Relaxed structures from a DFT study of these cases:
- Al in place of one Rh atom 0.5 Å below the Si-terminated MnP-type RhSi(011) surface; axes b < a < c
- Al in place of one Rh atom 0.8 Å below the Si-terminated MnP-type RhSi(011) surface; axes b < a < c
- Al in place of one Rh atom 3.3 Å below the Si-terminated MnP-type RhSi(011) surface; axes b < a < c

They can include metastable forms, forms that only their symmetry keeps from distorting, and reference structures, such as a clean host or a free molecule. Many lattices were held, and may come from another functional. Learned potentials proposed many of the starting structures, and made any amorphous part.

A slab (1 Al, 31 Rh and 32 Si atoms), relaxed in rev-vdW-DF2 with the first 20 atoms held:
64
Lattice="9.0261 0 0 -2.1576 8.7645 0 0 0 23.6" pbc="T T F"
Si 0.008 1.305 5.5
Si 6.682 4.062 5.5
Si 3.442 5.688 5.5
Si 1.09 8.444 5.5
Rh -0.078 3.615 6.226
Rh 4.418 3.594 6.226
Rh -1.174 7.976 6.226
Rh 3.356 7.998 6.226
Rh 2.271 1.739 6.491
Rh 6.801 1.761 6.491
Rh 1.209 6.143 6.491
Rh 5.705 6.121 6.491
Si 4.537 1.292 7.217
Si 2.185 4.05 7.217
Si -1.054 5.675 7.217
Si 5.619 8.432 7.217
Si 1.077 0.468 8.293
Si 7.751 3.225 8.293
Si 4.511 4.85 8.293
Si 2.159 7.607 8.293
Rh -0.091 7.119 9.049
Rh 5.498 2.739 9.051
Rh 1.014 2.766 9.055
Rh 4.452 7.147 9.055
Rh 3.353 0.876 9.288
Rh 7.897 0.92 9.278
Rh 2.304 5.294 9.291
Rh 6.788 5.262 9.277
Si 5.631 0.438 10
Si 3.265 3.187 10.012
Si 0.037 4.825 10.02
Si 6.71 7.575 10
Si -0.15 2.365 11.117
Si 5.629 3.986 11.103
Si 3.254 6.734 11.099
Si 0.027 8.358 11.114
Rh 6.601 1.884 11.816
Rh 5.534 6.291 11.826
Rh 2.1 1.907 11.865
Rh 0.995 6.262 11.851
Rh 8.976 0.055 12.05
Rh 4.447 0.018 12.056
Rh 3.396 4.428 12.083
Rh 7.885 4.415 12.081
Si 4.379 2.309 12.778
Si -1.242 6.724 12.821
Si 4.562 8.378 12.814
Si 1.147 3.978 12.861
Si 6.865 3.043 13.922
Si 4.36 5.898 13.875
Si 1.004 1.34 13.972
Si 1.246 7.472 13.991
Rh 7.762 0.896 14.638
Rh 3.399 1.128 14.626
Rh 6.626 5.325 14.64
Rh 2.243 5.194 14.742
Rh 3.424 7.901 14.847
Rh -0.009 3.499 14.861
Rh -1.046 7.851 14.883
Al 4.547 3.72 15.111
Si -0.054 5.784 15.349
Si 5.699 7.4 15.42
Si 5.606 1.4 15.521
Si 2.152 2.94 15.532

A slab (1 Al, 31 Rh and 32 Si atoms), relaxed in rev-vdW-DF2 with the first 20 atoms held:
64
Lattice="9.0261 0 0 -2.1576 8.7645 0 0 0 23.6" pbc="T T F"
Si 0.008 1.305 5.5
Si 6.682 4.062 5.5
Si 3.442 5.688 5.5
Si 1.09 8.444 5.5
Rh -0.078 3.615 6.226
Rh 4.418 3.594 6.226
Rh -1.174 7.976 6.226
Rh 3.356 7.998 6.226
Rh 2.271 1.739 6.491
Rh 6.801 1.761 6.491
Rh 1.209 6.143 6.491
Rh 5.705 6.121 6.491
Si 4.537 1.292 7.217
Si 2.185 4.05 7.217
Si -1.054 5.675 7.217
Si 5.619 8.432 7.217
Si 1.077 0.468 8.293
Si 7.751 3.225 8.293
Si 4.511 4.85 8.293
Si 2.159 7.607 8.293
Rh -0.084 7.116 9.047
Rh 4.44 7.156 9.035
Rh 5.501 2.735 9.063
Rh 1.009 2.766 9.053
Rh 3.353 0.874 9.283
Rh 7.888 0.92 9.278
Rh 2.301 5.291 9.294
Rh 6.791 5.259 9.263
Si 5.631 0.448 10.018
Si 3.267 3.187 10.024
Si 0.029 4.831 10.006
Si 6.724 7.586 9.991
Si -0.174 2.327 11.101
Si 5.621 3.971 11.112
Si 3.248 6.732 11.098
Si 0.03 8.332 11.115
Rh 5.529 6.304 11.711
Rh 2.116 1.887 11.83
Rh 6.604 1.897 11.894
Rh 1.005 6.257 11.892
Rh 4.465 0.016 12.066
Rh 8.997 0.036 12.072
Rh 7.864 4.432 12.066
Rh 3.37 4.454 12.134
Si 1.082 3.892 12.727
Si 4.361 2.331 12.828
Si 4.585 8.334 12.797
Si -1.273 6.691 12.882
Si 4.672 5.771 13.872
Si 1 1.438 13.985
Si 6.943 3.122 14.034
Si 1.196 7.507 13.962
Rh 7.77 0.903 14.618
Rh 3.355 1.005 14.625
Al 2.327 5.289 14.562
Rh 4.489 3.577 14.837
Rh 6.84 5.36 14.799
Rh 3.473 7.777 14.814
Rh 0.241 3.659 14.919
Rh -1.022 7.928 14.891
Si 5.567 1.418 15.293
Si 5.742 7.414 15.417
Si 2.344 2.876 15.603
Si -0.074 5.903 15.623

A slab (1 Al, 31 Rh and 32 Si atoms), relaxed in rev-vdW-DF2 with the first 20 atoms held:
64
Lattice="9.0261 0 0 -2.1576 8.7645 0 0 0 23.6" pbc="T T F"
Si 0.008 1.305 5.5
Si 6.682 4.062 5.5
Si 3.442 5.688 5.5
Si 1.09 8.444 5.5
Rh -0.078 3.615 6.226
Rh 4.418 3.594 6.226
Rh -1.174 7.976 6.226
Rh 3.356 7.998 6.226
Rh 2.271 1.739 6.491
Rh 6.801 1.761 6.491
Rh 1.209 6.143 6.491
Rh 5.705 6.121 6.491
Si 4.537 1.292 7.217
Si 2.185 4.05 7.217
Si -1.054 5.675 7.217
Si 5.619 8.432 7.217
Si 1.077 0.468 8.293
Si 7.751 3.225 8.293
Si 4.511 4.85 8.293
Si 2.159 7.607 8.293
Rh 1.021 2.765 9.049
Rh -0.088 7.108 9.028
Rh 4.449 7.157 9.034
Rh 5.503 2.741 9.062
Rh 3.366 0.867 9.313
Rh 7.913 0.922 9.295
Rh 2.302 5.302 9.292
Rh 6.789 5.256 9.294
Si 5.671 0.46 9.982
Si 3.265 3.179 10.03
Si 0.05 4.821 10.047
Si 6.693 7.555 10.018
Si -0.105 2.33 11.142
Si 5.678 3.942 11.128
Si 3.366 6.683 11.095
Si -0.053 8.311 11.053
Rh 2.234 1.821 11.925
Rh 6.565 1.788 11.919
Rh 5.603 6.239 11.928
Rh 1.095 6.369 11.906
Rh 3.377 4.454 12.048
Rh 9.011 0.051 12.063
Rh -1.07 4.382 12.108
Al 4.323 0.079 12.207
Si 4.429 2.515 12.933
Si 1.172 3.937 12.882
Si -1.161 6.709 12.892
Si 4.701 8.275 12.887
Si 1.071 1.275 14.037
Si 6.934 3.013 14.062
Si 4.493 5.632 14.06
Si 1.273 7.316 14.16
Rh 3.45 0.912 14.542
Rh 7.838 0.806 14.671
Rh 2.249 5.184 14.716
Rh 6.843 5.312 14.681
Rh 0.129 3.378 14.927
Rh 3.521 7.78 14.862
Rh -0.947 7.807 14.968
Rh 4.673 3.424 15.055
Si 5.651 1.314 15.415
Si 2.397 2.91 15.414
Si 5.803 7.311 15.411
Si 0.016 5.67 15.49
